Relaxed structures from a DFT study of AlMe2Cl adsorbed on hydroxylated α-Al2O3(1-102), with 4.1 terminal OH and 4.1 bridging OH per nm²

They can include metastable forms and reference structures, such as a clean host or a free molecule. Learned potentials proposed many of the starting structures, and made any amorphous part.

A slab (Al61C2ClH26O100), relaxed in r2SCAN+rVV10 with the first 65 atoms held:
190
Lattice="10.7983 0 0 0.6738 11.2722 0 0 0 34" pbc="T T F"
H 9.309 0.597 5
H 5.128 2.852 5.002
H 0.938 5.106 5
H 7.551 7.364 5.001
H 3.372 9.616 5.002
O 9.184 0.006 5.743
O 5 2.26 5.744
O 0.815 4.515 5.743
O 7.428 6.771 5.744
O 3.245 9.024 5.744
H 6.199 1.309 6.363
H 2.016 3.564 6.362
H 8.631 5.818 6.363
H 4.444 8.073 6.362
H 11.059 10.328 6.363
O 6.59 0.655 7.027
O 2.405 2.909 7.026
O 9.019 5.164 7.027
O 4.834 7.418 7.027
O 0.65 9.673 7.026
O 1.938 0.255 7.116
O 8.552 2.51 7.116
O 4.368 4.764 7.116
O 10.981 7.018 7.116
O 6.796 9.273 7.116
Al 8.48 0.653 7.254
Al 4.296 2.907 7.255
Al 10.91 5.162 7.255
Al 6.725 7.416 7.255
Al 2.541 9.671 7.255
Al 1.013 1.689 7.575
Al 7.627 3.944 7.575
Al 3.443 6.198 7.575
Al 10.056 8.452 7.575
Al 5.872 10.707 7.576
O 10.252 0.896 8.113
O 4.387 1.123 8.067
O 6.068 3.151 8.114
O 0.202 3.378 8.067
O 1.883 5.405 8.114
O 6.816 5.633 8.067
O 8.497 7.659 8.114
O 2.631 7.887 8.067
O 4.312 9.914 8.114
O 9.245 10.141 8.067
Al 2.867 0.288 8.807
Al 9.481 2.543 8.807
Al 5.297 4.797 8.807
Al 1.112 7.052 8.807
Al 7.726 9.306 8.807
Al 6.195 1.466 8.877
Al 2.01 3.721 8.877
Al 8.624 5.976 8.878
Al 4.439 8.23 8.877
Al 11.053 10.484 8.877
O 7.992 1.322 9.22
O 1.819 1.793 9.235
O 3.807 3.576 9.22
O 8.433 4.047 9.235
O 10.421 5.831 9.22
O 4.249 6.301 9.235
O 6.236 8.085 9.22
O 10.862 8.556 9.235
O 2.051 10.34 9.22
O 6.678 10.811 9.236
O 10.095 2.154 10.536
O 5.914 4.41 10.537
O 1.724 6.665 10.535
O 8.336 8.914 10.543
O 4.159 11.171 10.536
O 5.495 1.72 10.557
O 1.308 3.978 10.554
O 7.921 6.232 10.562
O 3.738 8.486 10.556
O 10.347 10.737 10.558
Al 8.585 0.921 10.902
Al 1.105 2.058 10.929
Al 4.406 3.177 10.899
Al 7.722 4.314 10.93
Al 11.015 5.435 10.9
Al 3.533 6.571 10.927
Al 6.835 7.695 10.905
Al 10.142 8.825 10.931
Al 2.646 9.944 10.901
Al 5.97 11.075 10.934
O 7.098 0.089 11.636
O 1.231 0.347 11.607
O 2.916 2.348 11.625
O 7.844 2.603 11.608
O 9.525 4.606 11.636
O 3.662 4.858 11.606
O 5.343 6.859 11.628
O 10.271 7.112 11.613
O 1.153 9.114 11.628
O 6.094 9.365 11.624
Al 3.047 0.635 12.305
Al 6.355 1.768 12.343
Al 9.652 2.886 12.306
Al 2.172 4.025 12.329
Al 5.468 5.147 12.303
Al 8.781 6.284 12.344
Al 1.278 7.407 12.307
Al 4.599 8.536 12.339
Al 7.896 9.656 12.345
Al 11.212 10.789 12.34
O 4.854 0.535 12.707
O 9.446 0.971 12.68
O 0.664 2.798 12.694
O 5.267 3.23 12.678
O 7.276 5.057 12.714
O 1.083 5.484 12.675
O 3.088 7.305 12.697
O 7.697 7.737 12.707
O 9.703 9.559 12.718
O 3.507 9.991 12.678
O 2.327 0.908 13.99
O 6.955 1.377 14.017
O 8.936 3.159 13.992
O 2.767 3.635 14.011
O 4.756 5.414 13.996
O 9.386 5.894 14.035
O 0.563 7.671 14.004
O 5.191 8.136 14.017
O 1.006 10.4 14.018
O 7.213 9.907 14.06
Al 5.485 0.133 14.447
Al 8.743 1.215 14.365
Al 1.281 2.406 14.421
Al 4.56 3.478 14.355
Al 7.875 4.632 14.431
Al 0.407 5.736 14.354
Al 3.703 6.91 14.418
Al 6.992 8.022 14.391
Al 2.799 10.261 14.352
Al 10.306 9.185 14.456
O 10.56 1.578 15.142
O 4.687 1.808 15.12
O 0.508 4.055 15.115
O 2.926 8.565 15.106
O 6.365 3.829 15.168
O 2.191 6.079 15.161
O 7.127 6.318 15.178
O 8.802 8.314 15.245
O 4.609 10.589 15.161
O 9.55 10.819 15.161
Al 9.754 3.245 15.646
Al 3.137 1.008 15.652
Al 5.545 5.515 15.655
Al 1.377 7.777 15.66
Al 8.944 6.521 15.877
Al 8.019 10.034 15.855
Al 6.458 2.044 15.988
Al 2.278 4.29 15.979
Al 4.647 8.814 15.958
Al 11.332 11.083 15.989
O 6.353 0.211 16.116
O 2.206 2.44 16.109
O 8.821 4.676 16.109
O 4.618 6.949 16.117
O 11.258 9.214 16.122
O 8.359 2.038 16.202
O 4.165 4.297 16.209
O 10.802 6.543 16.2
O 6.524 8.796 16.198
O 2.419 11.062 16.194
H 8.798 1.405 16.869
H 4.563 3.645 16.873
H 0.394 5.89 16.871
H 6.75 8.189 16.919
H 2.805 10.411 16.868
O 10.052 0.564 17.485
O 5.773 2.723 17.494
O 1.563 4.936 17.483
O 3.965 9.447 17.483
O 8.402 6.836 17.643
H 8.114 5.961 17.941
H 5.654 2.143 18.247
H 1.448 4.351 18.233
H 3.789 8.859 18.218
Cl 8.461 9.86 18.223
H 10.462 11.26 18.205
H 0.669 8.447 18.481
Al 9.06 7.827 19.056
H 0.647 6.815 19.157
C 11.004 7.813 19.242
H 0.501 8.207 20.221
H 6.815 7.542 20.294
C 7.873 7.435 20.555
H 8.008 6.415 20.931
H 8.057 8.099 21.404

A slab (Al61C2ClH26O100), relaxed in r2SCAN+rVV10 with the first 65 atoms held:
190
Lattice="10.7983 0 0 0.6738 11.2722 0 0 0 34" pbc="T T F"
H 9.309 0.597 5
H 5.128 2.852 5.002
H 0.938 5.106 5
H 7.551 7.364 5.001
H 3.372 9.616 5.002
O 9.184 0.006 5.743
O 5 2.26 5.744
O 0.815 4.515 5.743
O 7.428 6.771 5.744
O 3.245 9.024 5.744
H 6.199 1.309 6.363
H 2.016 3.564 6.362
H 8.631 5.818 6.363
H 4.444 8.073 6.362
H 11.059 10.328 6.363
O 6.59 0.655 7.027
O 2.405 2.909 7.026
O 9.019 5.164 7.027
O 4.834 7.418 7.027
O 0.65 9.673 7.026
O 1.938 0.255 7.116
O 8.552 2.51 7.116
O 4.368 4.764 7.116
O 10.981 7.018 7.116
O 6.796 9.273 7.116
Al 8.48 0.653 7.254
Al 4.296 2.907 7.255
Al 10.91 5.162 7.255
Al 6.725 7.416 7.255
Al 2.541 9.671 7.255
Al 1.013 1.689 7.575
Al 7.627 3.944 7.575
Al 3.443 6.198 7.575
Al 10.056 8.452 7.575
Al 5.872 10.707 7.576
O 10.252 0.896 8.113
O 4.387 1.123 8.067
O 6.068 3.151 8.114
O 0.202 3.378 8.067
O 1.883 5.405 8.114
O 6.816 5.633 8.067
O 8.497 7.659 8.114
O 2.631 7.887 8.067
O 4.312 9.914 8.114
O 9.245 10.141 8.067
Al 2.867 0.288 8.807
Al 9.481 2.543 8.807
Al 5.297 4.797 8.807
Al 1.112 7.052 8.807
Al 7.726 9.306 8.807
Al 6.195 1.466 8.877
Al 2.01 3.721 8.877
Al 8.624 5.976 8.878
Al 4.439 8.23 8.877
Al 11.053 10.484 8.877
O 7.992 1.322 9.22
O 1.819 1.793 9.235
O 3.807 3.576 9.22
O 8.433 4.047 9.235
O 10.421 5.831 9.22
O 4.249 6.301 9.235
O 6.236 8.085 9.22
O 10.862 8.556 9.235
O 2.051 10.34 9.22
O 6.678 10.811 9.236
O 10.1 2.153 10.536
O 5.91 4.408 10.536
O 1.73 6.664 10.537
O 8.338 8.92 10.535
O 4.152 11.169 10.543
O 5.489 1.719 10.558
O 1.31 3.974 10.558
O 7.921 6.232 10.555
O 3.736 8.486 10.562
O 10.352 10.741 10.556
Al 8.587 0.926 10.901
Al 1.112 2.057 10.933
Al 4.4 3.175 10.902
Al 7.719 4.312 10.929
Al 11.02 5.431 10.899
Al 3.537 6.568 10.929
Al 6.831 7.689 10.9
Al 10.147 8.825 10.928
Al 2.651 9.949 10.905
Al 5.957 11.079 10.932
O 7.094 0.096 11.628
O 1.236 0.348 11.624
O 2.914 2.343 11.635
O 7.845 2.601 11.607
O 9.53 4.602 11.625
O 3.659 4.857 11.608
O 5.341 6.86 11.636
O 10.276 7.113 11.606
O 1.159 9.114 11.628
O 6.087 9.367 11.613
Al 3.037 0.638 12.345
Al 6.354 1.771 12.34
Al 9.661 2.889 12.305
Al 2.17 4.022 12.343
Al 5.468 5.14 12.306
Al 8.786 6.28 12.329
Al 1.284 7.402 12.303
Al 4.596 8.538 12.344
Al 7.892 9.661 12.307
Al 11.213 10.79 12.339
O 4.845 0.541 12.718
O 9.447 0.974 12.678
O 0.67 2.789 12.707
O 5.262 3.225 12.68
O 7.278 5.052 12.694
O 1.083 5.484 12.678
O 3.092 7.311 12.714
O 7.696 7.739 12.675
O 9.702 9.559 12.697
O 3.513 9.991 12.707
O 6.947 1.382 14.018
O 8.941 3.162 13.99
O 2.771 3.631 14.017
O 4.752 5.414 13.992
O 9.382 5.889 14.011
O 0.572 7.668 13.996
O 5.202 8.148 14.035
O 7.177 9.926 14.004
O 1.006 10.39 14.017
O 2.355 0.889 14.06
Al 8.739 1.243 14.352
Al 1.3 2.388 14.447
Al 4.559 3.469 14.365
Al 7.895 4.66 14.421
Al 0.376 5.733 14.355
Al 3.691 6.886 14.431
Al 7.021 7.99 14.354
Al 10.317 9.164 14.419
Al 2.808 10.276 14.391
Al 5.448 0.168 14.456
O 6.376 3.832 15.142
O 0.503 4.062 15.12
O 7.123 6.309 15.114
O 9.54 10.82 15.106
O 10.549 1.571 15.161
O 4.692 1.802 15.161
O 2.181 6.084 15.169
O 8.805 8.334 15.161
O 2.943 8.572 15.178
O 4.617 10.569 15.245
Al 5.57 5.499 15.646
Al 9.751 3.262 15.652
Al 1.361 7.77 15.655
Al 7.991 10.031 15.66
Al 3.161 1.017 15.855
Al 4.76 8.776 15.877
Al 6.474 2.065 15.989
Al 2.274 4.298 15.988
Al 8.893 6.544 15.978
Al 11.261 11.069 15.958
O 6.4 0.196 16.122
O 2.169 2.465 16.116
O 8.82 4.694 16.109
O 4.637 6.93 16.109
O 11.233 9.203 16.117
O 8.36 2.044 16.194
O 4.175 4.292 16.202
O 10.779 6.551 16.209
O 6.618 8.797 16.199
O 2.34 11.051 16.199
H 8.745 1.393 16.868
H 4.614 3.659 16.869
H 0.379 5.899 16.873
H 7.008 8.144 16.871
H 2.566 10.444 16.919
O 9.905 0.429 17.483
O 5.868 2.819 17.485
O 1.588 4.978 17.494
O 8.177 7.189 17.483
O 4.221 9.09 17.644
H 3.936 8.215 17.942
Cl 3.604 0.841 18.222
H 5.604 2.243 18.205
H 1.47 4.397 18.247
H 8.063 6.605 18.233
H 10.401 11.112 18.217
H 7.293 10.713 18.48
H 7.273 9.075 19.142
Al 4.886 10.081 19.053
C 6.83 10.071 19.236
H 7.124 10.456 20.218
H 2.649 9.789 20.307
C 3.709 9.685 20.559
H 3.851 8.665 20.933
H 3.898 10.349 21.408

A slab (Al61C2ClH26O100), relaxed in r2SCAN+rVV10 with the first 65 atoms held:
190
Lattice="10.7983 0 0 0.6738 11.2722 0 0 0 34" pbc="T T F"
H 9.309 0.597 5
H 5.128 2.852 5.002
H 0.938 5.106 5
H 7.551 7.364 5.001
H 3.372 9.616 5.002
O 9.184 0.006 5.743
O 5 2.26 5.744
O 0.815 4.515 5.743
O 7.428 6.771 5.744
O 3.245 9.024 5.744
H 6.199 1.309 6.363
H 2.016 3.564 6.362
H 8.631 5.818 6.363
H 4.444 8.073 6.362
H 11.059 10.328 6.363
O 6.59 0.655 7.027
O 2.405 2.909 7.026
O 9.019 5.164 7.027
O 4.834 7.418 7.027
O 0.65 9.673 7.026
O 1.938 0.255 7.116
O 8.552 2.51 7.116
O 4.368 4.764 7.116
O 10.981 7.018 7.116
O 6.796 9.273 7.116
Al 8.48 0.653 7.254
Al 4.296 2.907 7.255
Al 10.91 5.162 7.255
Al 6.725 7.416 7.255
Al 2.541 9.671 7.255
Al 1.013 1.689 7.575
Al 7.627 3.944 7.575
Al 3.443 6.198 7.575
Al 10.056 8.452 7.575
Al 5.872 10.707 7.576
O 10.252 0.896 8.113
O 4.387 1.123 8.067
O 6.068 3.151 8.114
O 0.202 3.378 8.067
O 1.883 5.405 8.114
O 6.816 5.633 8.067
O 8.497 7.659 8.114
O 2.631 7.887 8.067
O 4.312 9.914 8.114
O 9.245 10.141 8.067
Al 2.867 0.288 8.807
Al 9.481 2.543 8.807
Al 5.297 4.797 8.807
Al 1.112 7.052 8.807
Al 7.726 9.306 8.807
Al 6.195 1.466 8.877
Al 2.01 3.721 8.877
Al 8.624 5.976 8.878
Al 4.439 8.23 8.877
Al 11.053 10.484 8.877
O 7.992 1.322 9.22
O 1.819 1.793 9.235
O 3.807 3.576 9.22
O 8.433 4.047 9.235
O 10.421 5.831 9.22
O 4.249 6.301 9.235
O 6.236 8.085 9.22
O 10.862 8.556 9.235
O 2.051 10.34 9.22
O 6.678 10.811 9.236
O 10.095 2.151 10.534
O 5.912 4.404 10.536
O 1.725 6.664 10.535
O 8.334 8.924 10.542
O 4.161 11.17 10.539
O 5.494 1.715 10.561
O 1.309 3.978 10.554
O 7.921 6.24 10.558
O 3.739 8.487 10.558
O 10.348 10.736 10.557
Al 8.588 0.92 10.902
Al 1.107 2.055 10.928
Al 4.405 3.174 10.898
Al 7.723 4.314 10.931
Al 11.015 5.436 10.9
Al 3.532 6.57 10.928
Al 6.836 7.703 10.907
Al 10.139 8.827 10.93
Al 2.647 9.94 10.902
Al 5.969 11.073 10.931
O 1.233 0.344 11.61
O 2.917 2.344 11.624
O 7.84 2.596 11.614
O 9.525 4.601 11.617
O 3.664 4.853 11.605
O 5.343 6.861 11.626
O 10.273 7.117 11.607
O 1.156 9.112 11.631
O 6.093 9.374 11.632
O 7.098 0.095 11.654
Al 3.044 0.632 12.307
Al 6.356 1.761 12.346
Al 9.655 2.89 12.299
Al 2.165 4.03 12.324
Al 5.471 5.148 12.299
Al 8.78 6.297 12.333
Al 1.275 7.402 12.316
Al 4.6 8.532 12.346
Al 11.215 10.78 12.342
Al 7.896 9.66 12.361
O 4.857 0.539 12.72
O 9.449 0.965 12.673
O 0.666 2.795 12.689
O 5.272 3.217 12.686
O 7.276 5.055 12.69
O 1.078 5.486 12.679
O 3.087 7.298 12.695
O 7.694 7.757 12.702
O 9.704 9.56 12.717
O 3.513 9.993 12.685
O 2.347 0.904 13.999
O 8.938 3.153 13.976
O 2.76 3.627 14.002
O 4.744 5.396 13.988
O 9.384 5.878 13.995
O 0.56 7.666 14.016
O 5.194 8.139 14.016
O 1.009 10.398 14.019
O 6.956 1.357 14.071
O 7.214 9.943 14.1
Al 4.538 3.487 14.342
Al 5.454 0.11 14.442
Al 8.798 1.201 14.365
Al 1.292 2.403 14.413
Al 7.922 4.682 14.404
Al 0.367 5.752 14.361
Al 3.688 6.899 14.419
Al 6.997 8.03 14.403
Al 2.797 10.249 14.361
Al 10.298 9.169 14.461
O 10.58 1.573 15.12
O 4.716 1.804 15.149
O 6.384 3.848 15.149
O 0.51 4.058 15.113
O 7.121 6.309 15.101
O 2.926 8.556 15.092
O 2.164 6.077 15.176
O 8.795 8.309 15.216
O 4.64 10.595 15.2
O 9.548 10.814 15.159
Al 9.758 3.256 15.632
Al 5.576 5.53 15.633
Al 3.131 0.997 15.675
Al 1.373 7.775 15.689
Al 6.545 2.109 15.801
Al 8.06 9.968 15.922
Al 2.241 4.303 15.985
Al 8.851 6.529 16.031
Al 4.657 8.755 15.979
Al 11.345 11.066 15.984
O 2.217 2.445 16.11
O 8.82 4.675 16.084
O 4.603 6.911 16.084
O 11.256 9.215 16.126
O 8.399 2.038 16.176
O 4.16 4.288 16.193
O 10.751 6.559 16.247
O 6.521 8.764 16.226
O 2.428 11.045 16.196
O 6.406 0.241 16.304
H 8.898 1.39 16.849
H 4.452 3.623 16.847
H 2.822 10.335 16.846
H 11.147 5.899 16.9
H 6.887 8.07 16.874
O 10.027 0.603 17.442
O 3.729 9.252 17.423
O 5.905 2.459 17.487
O 1.558 4.931 17.5
O 7.916 6.92 17.491
H 6.446 3.04 18.033
H 9.678 0.043 18.143
Cl 8.53 9.801 18.146
Al 6.255 0.656 18.173
H 8.319 7.362 18.241
H 1.448 4.36 18.261
H 4.135 9.487 18.258
H 3.626 0.277 18.398
C 4.539 0.178 18.996
H 8.472 1.798 19.098
C 7.55 1.362 19.496
H 5.202 10.459 19.463
H 4.424 0.89 19.822
H 7.057 2.158 20.073
H 7.856 0.606 20.224

A slab (Al61C2ClH26O100), relaxed in r2SCAN+rVV10 with the first 65 atoms held:
190
Lattice="10.7983 0 0 0.6738 11.2722 0 0 0 34" pbc="T T F"
H 9.309 0.597 5
H 5.128 2.852 5.002
H 0.938 5.106 5
H 7.551 7.364 5.001
H 3.372 9.616 5.002
O 9.184 0.006 5.743
O 5 2.26 5.744
O 0.815 4.515 5.743
O 7.428 6.771 5.744
O 3.245 9.024 5.744
H 6.199 1.309 6.363
H 2.016 3.564 6.362
H 8.631 5.818 6.363
H 4.444 8.073 6.362
H 11.059 10.328 6.363
O 6.59 0.655 7.027
O 2.405 2.909 7.026
O 9.019 5.164 7.027
O 4.834 7.418 7.027
O 0.65 9.673 7.026
O 1.938 0.255 7.116
O 8.552 2.51 7.116
O 4.368 4.764 7.116
O 10.981 7.018 7.116
O 6.796 9.273 7.116
Al 8.48 0.653 7.254
Al 4.296 2.907 7.255
Al 10.91 5.162 7.255
Al 6.725 7.416 7.255
Al 2.541 9.671 7.255
Al 1.013 1.689 7.575
Al 7.627 3.944 7.575
Al 3.443 6.198 7.575
Al 10.056 8.452 7.575
Al 5.872 10.707 7.576
O 10.252 0.896 8.113
O 4.387 1.123 8.067
O 6.068 3.151 8.114
O 0.202 3.378 8.067
O 1.883 5.405 8.114
O 6.816 5.633 8.067
O 8.497 7.659 8.114
O 2.631 7.887 8.067
O 4.312 9.914 8.114
O 9.245 10.141 8.067
Al 2.867 0.288 8.807
Al 9.481 2.543 8.807
Al 5.297 4.797 8.807
Al 1.112 7.052 8.807
Al 7.726 9.306 8.807
Al 6.195 1.466 8.877
Al 2.01 3.721 8.877
Al 8.624 5.976 8.878
Al 4.439 8.23 8.877
Al 11.053 10.484 8.877
O 7.992 1.322 9.22
O 1.819 1.793 9.235
O 3.807 3.576 9.22
O 8.433 4.047 9.235
O 10.421 5.831 9.22
O 4.249 6.301 9.235
O 6.236 8.085 9.22
O 10.862 8.556 9.235
O 2.051 10.34 9.22
O 6.678 10.811 9.236
O 10.095 2.154 10.536
O 5.914 4.41 10.537
O 1.724 6.665 10.535
O 8.336 8.914 10.543
O 4.159 11.171 10.536
O 5.495 1.72 10.557
O 1.308 3.978 10.555
O 7.921 6.232 10.562
O 3.738 8.486 10.556
O 10.347 10.737 10.558
Al 8.585 0.921 10.902
Al 1.105 2.058 10.929
Al 4.406 3.177 10.899
Al 7.722 4.314 10.93
Al 11.015 5.435 10.9
Al 3.533 6.571 10.927
Al 6.835 7.695 10.905
Al 10.142 8.825 10.931
Al 2.646 9.944 10.901
Al 5.97 11.075 10.934
O 7.098 0.089 11.636
O 1.231 0.347 11.607
O 2.916 2.348 11.625
O 7.844 2.603 11.608
O 9.525 4.606 11.636
O 3.662 4.858 11.606
O 5.343 6.859 11.628
O 10.271 7.112 11.613
O 1.153 9.114 11.628
O 6.094 9.365 11.624
Al 3.047 0.635 12.305
Al 6.355 1.768 12.343
Al 9.652 2.886 12.306
Al 2.172 4.025 12.329
Al 5.468 5.147 12.303
Al 8.781 6.284 12.344
Al 1.279 7.407 12.307
Al 4.599 8.536 12.339
Al 7.896 9.656 12.345
Al 11.212 10.789 12.34
O 4.854 0.535 12.707
O 9.446 0.971 12.68
O 0.664 2.798 12.694
O 5.267 3.23 12.678
O 7.276 5.057 12.714
O 1.083 5.484 12.675
O 3.088 7.305 12.697
O 7.697 7.737 12.707
O 9.703 9.559 12.718
O 3.507 9.991 12.678
O 2.327 0.907 13.991
O 6.956 1.377 14.017
O 8.937 3.159 13.992
O 2.768 3.635 14.011
O 4.757 5.414 13.996
O 9.386 5.894 14.035
O 0.563 7.671 14.004
O 5.191 8.136 14.017
O 1.006 10.4 14.018
O 7.213 9.907 14.06
Al 5.485 0.134 14.447
Al 8.743 1.215 14.365
Al 1.281 2.406 14.421
Al 4.56 3.478 14.355
Al 7.876 4.632 14.431
Al 0.407 5.736 14.354
Al 3.703 6.91 14.419
Al 6.992 8.022 14.391
Al 2.799 10.261 14.352
Al 10.306 9.185 14.456
O 10.56 1.578 15.142
O 4.687 1.808 15.12
O 0.508 4.055 15.114
O 2.926 8.565 15.106
O 6.365 3.83 15.169
O 2.191 6.079 15.161
O 7.127 6.318 15.179
O 8.802 8.315 15.245
O 4.609 10.589 15.161
O 9.55 10.819 15.161
Al 9.754 3.245 15.646
Al 3.137 1.008 15.652
Al 5.545 5.516 15.655
Al 1.377 7.777 15.66
Al 8.944 6.522 15.877
Al 8.019 10.035 15.855
Al 6.458 2.044 15.988
Al 2.278 4.29 15.978
Al 4.647 8.814 15.958
Al 11.332 11.083 15.989
O 6.353 0.211 16.116
O 2.206 2.44 16.109
O 8.821 4.676 16.11
O 4.619 6.949 16.117
O 11.258 9.214 16.122
O 8.359 2.038 16.202
O 4.165 4.297 16.209
O 10.802 6.543 16.199
O 6.524 8.797 16.199
O 2.419 11.062 16.194
H 8.799 1.405 16.869
H 4.563 3.645 16.873
H 0.394 5.89 16.871
H 6.75 8.19 16.92
H 2.805 10.411 16.868
O 10.052 0.564 17.485
O 5.773 2.723 17.494
O 1.563 4.934 17.483
O 3.965 9.447 17.483
O 8.406 6.837 17.644
H 8.121 5.962 17.944
H 5.654 2.143 18.247
H 1.449 4.351 18.233
H 3.787 8.858 18.217
Cl 8.461 9.86 18.223
H 10.461 11.26 18.204
H 0.679 8.462 18.48
H 0.662 6.825 19.143
Al 9.07 7.829 19.053
C 11.015 7.82 19.236
H 0.51 8.207 20.218
H 6.835 7.54 20.311
C 7.895 7.436 20.561
H 8.037 6.418 20.939
H 8.086 8.104 21.407

A slab (Al61C2ClH26O100), relaxed in r2SCAN+rVV10 with the first 65 atoms held:
190
Lattice="10.7983 0 0 0.6738 11.2722 0 0 0 34" pbc="T T F"
H 9.309 0.597 5
H 5.128 2.852 5.002
H 0.938 5.106 5
H 7.551 7.364 5.001
H 3.372 9.616 5.002
O 9.184 0.006 5.743
O 5 2.26 5.744
O 0.815 4.515 5.743
O 7.428 6.771 5.744
O 3.245 9.024 5.744
H 6.199 1.309 6.363
H 2.016 3.564 6.362
H 8.631 5.818 6.363
H 4.444 8.073 6.362
H 11.059 10.328 6.363
O 6.59 0.655 7.027
O 2.405 2.909 7.026
O 9.019 5.164 7.027
O 4.834 7.418 7.027
O 0.65 9.673 7.026
O 1.938 0.255 7.116
O 8.552 2.51 7.116
O 4.368 4.764 7.116
O 10.981 7.018 7.116
O 6.796 9.273 7.116
Al 8.48 0.653 7.254
Al 4.296 2.907 7.255
Al 10.91 5.162 7.255
Al 6.725 7.416 7.255
Al 2.541 9.671 7.255
Al 1.013 1.689 7.575
Al 7.627 3.944 7.575
Al 3.443 6.198 7.575
Al 10.056 8.452 7.575
Al 5.872 10.707 7.576
O 10.252 0.896 8.113
O 4.387 1.123 8.067
O 6.068 3.151 8.114
O 0.202 3.378 8.067
O 1.883 5.405 8.114
O 6.816 5.633 8.067
O 8.497 7.659 8.114
O 2.631 7.887 8.067
O 4.312 9.914 8.114
O 9.245 10.141 8.067
Al 2.867 0.288 8.807
Al 9.481 2.543 8.807
Al 5.297 4.797 8.807
Al 1.112 7.052 8.807
Al 7.726 9.306 8.807
Al 6.195 1.466 8.877
Al 2.01 3.721 8.877
Al 8.624 5.976 8.878
Al 4.439 8.23 8.877
Al 11.053 10.484 8.877
O 7.992 1.322 9.22
O 1.819 1.793 9.235
O 3.807 3.576 9.22
O 8.433 4.047 9.235
O 10.421 5.831 9.22
O 4.249 6.301 9.235
O 6.236 8.085 9.22
O 10.862 8.556 9.235
O 2.051 10.34 9.22
O 6.678 10.811 9.236
O 10.094 2.15 10.539
O 5.911 4.409 10.535
O 1.725 6.665 10.537
O 8.339 8.919 10.541
O 4.159 11.172 10.535
O 5.494 1.722 10.557
O 1.305 3.976 10.557
O 7.922 6.232 10.559
O 3.738 8.485 10.556
O 10.349 10.737 10.56
Al 8.585 0.922 10.901
Al 1.105 2.059 10.929
Al 4.404 3.181 10.899
Al 7.719 4.314 10.93
Al 11.013 5.434 10.902
Al 3.534 6.572 10.929
Al 6.837 7.693 10.905
Al 10.144 8.823 10.929
Al 2.649 9.94 10.9
Al 5.97 11.075 10.932
O 7.1 0.091 11.636
O 1.232 0.347 11.606
O 2.912 2.351 11.625
O 7.845 2.6 11.611
O 9.524 4.6 11.629
O 3.659 4.86 11.608
O 5.343 6.86 11.63
O 10.271 7.113 11.611
O 1.155 9.114 11.635
O 6.094 9.367 11.622
Al 3.047 0.638 12.3
Al 6.351 1.773 12.339
Al 9.649 2.888 12.309
Al 2.168 4.03 12.335
Al 5.466 5.149 12.309
Al 8.781 6.282 12.343
Al 1.281 7.4 12.311
Al 4.605 8.53 12.345
Al 7.894 9.655 12.339
Al 11.215 10.789 12.338
O 4.856 0.538 12.702
O 9.451 0.97 12.691
O 0.658 2.796 12.705
O 5.262 3.232 12.679
O 7.273 5.047 12.7
O 1.078 5.484 12.682
O 3.09 7.306 12.702
O 7.697 7.741 12.691
O 9.705 9.566 12.719
O 3.513 9.989 12.672
O 2.331 0.909 13.982
O 6.952 1.382 14.018
O 8.933 3.147 14.007
O 2.759 3.633 14.017
O 4.744 5.412 14.005
O 9.38 5.872 14.017
O 0.561 7.666 14.001
O 5.197 8.14 14.027
O 1.019 10.418 14.023
O 7.221 9.916 14.054
Al 2.833 10.243 14.35
Al 5.491 0.128 14.433
Al 8.735 1.219 14.362
Al 1.289 2.409 14.426
Al 4.549 3.497 14.352
Al 7.879 4.662 14.431
Al 0.377 5.746 14.365
Al 3.696 6.915 14.434
Al 7.006 8.016 14.387
Al 10.278 9.144 14.44
O 4.681 1.817 15.107
O 0.513 4.059 15.135
O 7.108 6.304 15.113
O 2.927 8.561 15.12
O 4.632 10.585 15.145
O 10.558 1.581 15.194
O 6.353 3.832 15.173
O 2.179 6.085 15.172
O 8.791 8.308 15.198
O 9.56 10.845 15.198
Al 3.145 1 15.636
Al 9.755 3.275 15.647
Al 5.553 5.525 15.668
Al 1.368 7.767 15.674
Al 8.001 10.02 15.862
Al 11.387 11.032 15.865
Al 6.408 2.061 15.965
Al 2.259 4.287 16.005
Al 8.874 6.529 15.996
Al 4.694 8.803 15.982
O 6.35 0.22 16.114
O 2.202 2.421 16.114
O 8.809 4.68 16.11
O 4.614 6.95 16.128
O 11.231 9.206 16.078
O 8.327 2.066 16.221
O 4.146 4.308 16.234
O 10.768 6.55 16.216
O 6.566 8.784 16.238
O 2.451 11.041 16.165
H 2.893 10.377 16.841
H 8.606 1.44 16.906
H 4.547 3.646 16.886
H 0.367 5.899 16.885
H 6.912 8.116 16.903
H 9.316 9.34 17.303
O 5.742 2.701 17.496
O 1.445 4.836 17.495
O 8.108 7.062 17.507
O 3.977 9.52 17.46
O 10.369 0.302 17.627
H 8.395 10.889 17.832
H 0.246 0.946 17.878
C 8.826 9.92 18.098
H 5.583 2.103 18.227
H 3.626 8.99 18.179
H 1.911 5.095 18.291
H 8.08 6.46 18.251
H 8.096 9.306 18.612
Al 10.514 10.439 19.01
Cl 1.146 8.782 19.158
C 9.818 0.242 20.635
H 9.141 1.1 20.556
H 10.809 0.636 20.885
H 10.166 10.933 21.502
